Relaxed surfaces of HgTe (F-43m)

Miller indices refer to the conventional cell with roughly a = 6.5 Å. A slab's termination, or an adsorbate's site, needn't be the most stable one. Unless it was free, the lattice is the bulk crystal's, which may come from another functional.

A (100) slab with C added as an adsorbate (1 C, 6 Hg and 6 Te atoms), relaxed in RPBE with the first 7 atoms held:
13
Lattice="6.7563 0 0 0 6.7563 0 0 0 24.3944" pbc="T T F"
Hg 0 0 7.235
Te 1.89 1.874 7.489
Te 4.866 4.882 7.489
Hg 0 3.378 9.215
Hg 3.378 0 9.267
Te 5.09 1.689 10.947
Te 1.667 5.067 10.947
Hg 0.214 0.566 12.644
Hg 2.685 3.347 12.82
C 2.978 2.206 14.606
Te 1.718 0.602 14.994
Te 4.39 2.698 15.956
Hg 1.232 3.107 19.202

A (100) slab (6 Hg and 6 Te atoms), relaxed in RPBE with the first 7 atoms held:
12
Lattice="6.7563 0 0 0 6.7563 0 0 0 24.3944" pbc="T T F"
Hg 0 0 7.235
Te 1.89 1.874 7.489
Te 4.866 4.882 7.489
Hg 0 3.378 9.215
Hg 3.378 0 9.267
Te 5.09 1.689 10.947
Te 1.667 5.067 10.947
Hg 3.387 3.388 12.625
Hg 0.008 0.008 12.672
Te 1.895 1.5 14.405
Te 4.875 5.251 14.404
Hg 0.008 3.376 14.654

A (100) slab with N added as an adsorbate (6 Hg, 1 N and 6 Te atoms), relaxed in RPBE with the first 7 atoms held:
13
Lattice="6.7563 0 0 0 6.7563 0 0 0 24.3944" pbc="T T F"
Hg 0 0 7.235
Te 1.89 1.874 7.489
Te 4.866 4.882 7.489
Hg 0 3.378 9.215
Hg 3.378 0 9.267
Te 5.09 1.689 10.947
Te 1.667 5.067 10.947
Hg 0.193 0.191 12.645
Hg 3.568 3.568 12.609
Te 2.152 1.41 14.433
Te 4.783 5.515 14.424
N 3.613 0.226 15.062
Hg 5.793 2.409 18.606
